Relaxed structures: Pnma LaAsTe(001) on R-3m RbErS2(10-11)

4 cells of LaAsTe(001) on 4 of RbErS2(10-11), with [010] along [01-1-1]; the film is strained by −2.0% and −5.0% in the plane and +3.0% along its normal. The learned potential PET-MAD placed the film on the substrate, for up to three pairs of terminations. DFT then relaxed up to 6 Å on each side of the interface, with the rest of the substrate held and the rest of the film rigid, and the same atoms of each slab alone.

The interface (40 As, 24 Er, 40 La, 24 Rb, 48 S and 40 Te atoms), relaxed in r2SCAN+rVV10:
216
Lattice="-1.9996 7.6954 0 -13.9975 -7.6954 0 0 0 61.44" pbc="T T F"
Rb -12.023 -2.886 6.762
Rb -6.024 4.809 6.762
S -13.968 -0.581 7.751
S -10.027 -0.642 7.793
S -5.969 -0.581 7.751
S -2.029 -0.642 7.793
Er -14.01 -6.993 8.866
Er -8.011 0.702 8.866
Er -11.987 0.76 8.907
Er -3.989 0.76 8.907
S -12.015 -5.141 9.58
S -9.982 2.494 9.643
S -1.983 2.494 9.643
S -6.016 2.554 9.58
Rb -14.045 -2.698 10.31
Rb -9.95 -2.716 10.336
Rb -6.046 -2.698 10.31
Rb -3.951 4.979 10.336
S -12.008 -0.206 11.364
S -7.987 -0.203 11.354
S -4.01 -0.206 11.364
S -1.988 7.492 11.354
Er -11.999 -6.172 12.201
Er -9.995 1.503 12.21
Er -6 1.523 12.201
Er -1.996 1.503 12.21
S -13.998 -4.569 13.158
S -9.998 -4.569 13.158
S -7.999 3.127 13.158
S -3.999 3.127 13.158
Rb -11.998 -2.078 13.948
Rb -7.999 -2.078 13.948
Rb -3.999 -2.078 13.948
Rb -2 5.617 13.948
S -13.998 0.412 14.737
S -9.998 0.412 14.737
S -5.999 0.412 14.737
S -2 0.412 14.737
Er -13.998 -5.666 15.66
Er -11.998 2.029 15.66
Er -7.999 2.029 15.66
Er -3.999 2.029 15.66
S -11.998 -4.049 16.582
S -7.999 -4.049 16.582
S -5.999 3.646 16.582
S -2 3.646 16.582
Rb -13.998 -1.559 17.372
Rb -9.998 -1.559 17.372
Rb -5.999 -1.559 17.372
Rb -3.999 6.136 17.372
S -13.998 -6.764 18.162
S -11.998 0.931 18.162
S -7.999 0.931 18.162
S -3.999 0.931 18.162
Er -11.998 -5.147 19.084
Er -9.998 2.549 19.084
Er -5.999 2.549 19.084
Er -2 2.549 19.084
S -13.998 -3.529 20.006
S -9.998 -3.529 20.006
S -7.999 4.166 20.006
S -3.999 4.166 20.006
Rb -11.998 -1.039 20.796
Rb -7.999 -1.039 20.796
Rb -3.999 -1.039 20.796
Rb -2 6.656 20.796
S -11.998 -6.245 21.586
S -9.998 1.451 21.586
S -5.999 1.451 21.586
S -2 1.451 21.586
Er -13.98 -4.649 22.534
Er -10.012 -4.636 22.474
Er -7.989 3.051 22.501
Er -4.012 3.059 22.494
S -7.963 -2.969 23.365
S -1.967 4.754 23.369
S -12.029 -3.014 23.46
S -6.017 4.597 23.546
Rb -10.01 -0.537 24.147
Rb -1.985 -0.513 24.224
Rb -5.964 -0.513 24.332
Rb -13.99 -0.49 24.837
S -8.063 1.938 24.887
S -3.882 1.939 25.024
S -11.941 1.977 24.973
S -14.048 -5.631 25.095
Er -8.061 -4.065 25.741
Er -2.072 3.774 25.763
Er -11.901 -4.069 25.947
Er -5.935 3.326 25.981
S -9.917 -2.532 26.63
S -4.104 5.102 26.63
S -14.173 -2.811 27.437
Te -5.988 0.132 27.734
Rb -9.957 0.428 27.684
S -8.213 3.526 27.808
Rb -2.512 0.306 28.017
Te -11.257 -5.819 28.444
La -14.464 -0.62 29.722
La -6.112 -2.197 29.826
La -13.444 -4.205 29.883
Te -5.169 4.295 29.94
Te -11.595 -1.694 30.017
La -7.064 1.876 30.003
As -2.273 2.72 30.97
As -3.277 6.692 31.017
As -8.815 -2.964 31.073
As -9.82 1 31.114
As -7.979 -0.633 31.921
As -0.34 1.223 31.883
As -1.465 5.014 31.875
As -8.946 3.25 32.044
Te -13.609 -0.063 33.005
Te -12.566 -3.927 33.086
Te -5.056 -1.922 33.059
La -10.692 -1.362 33.129
Te -6.001 1.835 33.103
La -4.185 4.396 33.084
La -9.657 -5.207 33.189
La -3.07 0.566 33.163
La -13.384 -6.173 35.194
Te -8.786 -2.941 35.208
La -14.384 -2.326 35.194
La -6.885 -0.402 35.194
Te -9.786 0.907 35.208
Te -2.288 2.83 35.208
La -7.885 3.446 35.194
Te -3.287 6.678 35.208
As -10.653 -5.417 36.39
As -11.653 -1.569 36.39
As -4.154 0.354 36.39
As -5.154 4.202 36.39
As -12.476 -3.922 37.247
As -4.977 -1.998 37.247
As -13.475 -0.074 37.247
As -5.977 1.85 37.247
La -9.749 -3.168 38.446
Te -7.847 -0.63 38.431
La -10.748 0.68 38.446
Te -0.348 1.294 38.431
La -3.25 2.604 38.446
Te -8.847 3.218 38.431
Te -1.348 5.142 38.431
La -4.25 6.451 38.446
Te -10.597 -5.439 40.542
La -13.498 -4.129 40.525
La -6 -2.205 40.525
Te -11.597 -1.592 40.542
La -14.498 -0.281 40.525
Te -4.098 0.332 40.542
La -7 1.642 40.525
Te -5.098 4.18 40.542
As -8.729 -2.956 41.726
As -9.729 0.892 41.726
As -2.23 2.815 41.726
As -3.23 6.663 41.726
As -7.904 -0.609 42.583
As -0.405 1.315 42.583
As -8.904 3.239 42.583
As -1.405 5.163 42.583
La -9.635 -5.21 43.782
Te -12.536 -3.904 43.764
Te -5.038 -1.98 43.764
La -10.635 -1.362 43.782
Te -13.536 -0.056 43.764
La -3.136 0.562 43.782
Te -6.038 1.868 43.764
La -4.136 4.409 43.782
La -13.384 -6.173 45.862
Te -8.786 -2.941 45.876
La -14.384 -2.326 45.862
La -6.885 -0.402 45.862
Te -9.786 0.907 45.876
Te -2.288 2.83 45.876
La -7.885 3.446 45.862
Te -3.287 6.678 45.876
As -10.653 -5.417 47.058
As -11.653 -1.569 47.058
As -4.154 0.354 47.058
As -5.154 4.202 47.058
As -12.476 -3.922 47.916
As -4.977 -1.998 47.916
As -13.475 -0.074 47.916
As -5.977 1.85 47.916
La -9.749 -3.168 49.114
Te -7.847 -0.63 49.099
La -10.748 0.68 49.114
Te -0.348 1.294 49.099
La -3.25 2.604 49.114
Te -8.847 3.218 49.099
Te -1.348 5.142 49.099
La -4.25 6.451 49.114
Te -10.712 -5.472 51.078
Te -11.711 -1.624 51.078
Te -4.213 0.299 51.078
Te -5.213 4.147 51.078
La -13.569 -4.151 51.296
La -6.071 -2.227 51.296
La -14.569 -0.304 51.296
La -7.07 1.62 51.296
As -8.754 -2.914 52.426
As -9.753 0.934 52.426
As -2.255 2.858 52.426
As -3.255 6.705 52.426
As -7.98 -0.66 53.392
As -0.482 1.264 53.392
As -8.98 3.187 53.392
As -1.482 5.111 53.392
La -9.902 -5.263 54.084
La -10.902 -1.415 54.084
La -3.404 0.509 54.084
La -4.403 4.357 54.084
Te -12.585 -3.908 54.666
Te -5.087 -1.984 54.666
Te -13.585 -0.061 54.666
Te -6.086 1.863 54.666

The strained slab of Pnma LaAsTe(001) alone (40 As, 40 La and 40 Te atoms), relaxed in r2SCAN+rVV10:
120
Lattice="-1.9996 7.6954 0 -13.9975 -7.6954 0 0 0 38.4" pbc="T T F"
Te -10.521 -5.441 6.777
Te -11.521 -1.594 6.777
Te -4.023 0.33 6.776
Te -5.023 4.178 6.777
La -13.251 -4.094 7.229
La -5.753 -2.171 7.229
La -14.251 -0.247 7.23
La -6.753 1.677 7.229
As -8.659 -2.916 8.003
As -9.659 0.931 8.003
As -2.16 2.855 8.003
As -3.16 6.703 8.003
As -7.845 -0.655 8.998
As -0.346 1.269 8.998
As -8.845 3.193 8.998
As -1.346 5.117 8.998
La -9.577 -5.201 10.089
La -10.577 -1.354 10.089
La -3.078 0.57 10.089
La -4.078 4.418 10.089
Te -12.44 -3.885 10.252
Te -4.942 -1.961 10.252
Te -13.44 -0.037 10.252
Te -5.942 1.887 10.252
La -13.395 -6.186 12.247
La -14.395 -2.338 12.247
La -6.896 -0.415 12.247
La -7.896 3.433 12.247
Te -8.798 -2.954 12.261
Te -9.798 0.894 12.261
Te -2.299 2.818 12.261
Te -3.299 6.665 12.261
As -10.664 -5.43 13.443
As -11.664 -1.582 13.443
As -4.165 0.342 13.443
As -5.165 4.189 13.443
As -12.487 -3.935 14.301
As -4.988 -2.011 14.301
As -13.487 -0.087 14.301
As -5.988 1.837 14.301
La -9.76 -3.181 15.499
Te -7.858 -0.643 15.484
La -10.76 0.667 15.499
Te -0.36 1.281 15.484
La -3.261 2.591 15.499
Te -8.858 3.205 15.484
Te -1.359 5.129 15.484
La -4.261 6.439 15.499
Te -10.608 -5.452 17.595
La -13.51 -4.142 17.578
La -6.011 -2.218 17.578
Te -11.608 -1.604 17.595
La -14.51 -0.294 17.578
Te -4.11 0.319 17.595
La -7.011 1.63 17.578
Te -5.109 4.167 17.595
As -8.741 -2.969 18.779
As -9.74 0.879 18.779
As -2.242 2.803 18.779
As -3.241 6.65 18.779
As -7.916 -0.622 19.636
As -0.417 1.302 19.636
As -8.915 3.226 19.636
As -1.417 5.15 19.636
La -9.647 -5.223 20.835
Te -12.548 -3.917 20.818
Te -5.049 -1.993 20.818
La -10.646 -1.375 20.835
Te -13.548 -0.069 20.818
La -3.148 0.549 20.835
Te -6.049 1.855 20.818
La -4.148 4.396 20.835
La -13.395 -6.186 22.915
Te -8.798 -2.954 22.93
La -14.395 -2.338 22.915
La -6.896 -0.415 22.915
Te -9.798 0.894 22.93
Te -2.299 2.818 22.93
La -7.896 3.433 22.915
Te -3.299 6.665 22.93
As -10.664 -5.43 24.112
As -11.664 -1.582 24.112
As -4.165 0.342 24.112
As -5.165 4.189 24.112
As -12.487 -3.935 24.969
As -4.988 -2.011 24.969
As -13.487 -0.087 24.969
As -5.988 1.837 24.969
La -9.76 -3.181 26.168
Te -7.858 -0.643 26.153
La -10.76 0.667 26.168
Te -0.36 1.281 26.153
La -3.261 2.591 26.168
Te -8.858 3.205 26.153
Te -1.359 5.129 26.153
La -4.261 6.439 26.168
Te -10.723 -5.485 28.131
Te -11.723 -1.637 28.131
Te -4.224 0.287 28.131
Te -5.224 4.134 28.131
La -13.581 -4.164 28.349
La -6.082 -2.24 28.349
La -14.581 -0.317 28.349
La -7.082 1.607 28.349
As -8.765 -2.927 29.48
As -9.765 0.921 29.48
As -2.266 2.845 29.48
As -3.266 6.692 29.48
As -7.992 -0.673 30.445
As -0.493 1.251 30.445
As -8.992 3.175 30.445
As -1.493 5.098 30.445
La -9.914 -5.275 31.137
La -10.914 -1.428 31.137
La -3.415 0.496 31.137
La -4.415 4.344 31.137
Te -12.597 -3.921 31.719
Te -5.098 -1.997 31.719
Te -13.597 -0.074 31.719
Te -6.098 1.85 31.719
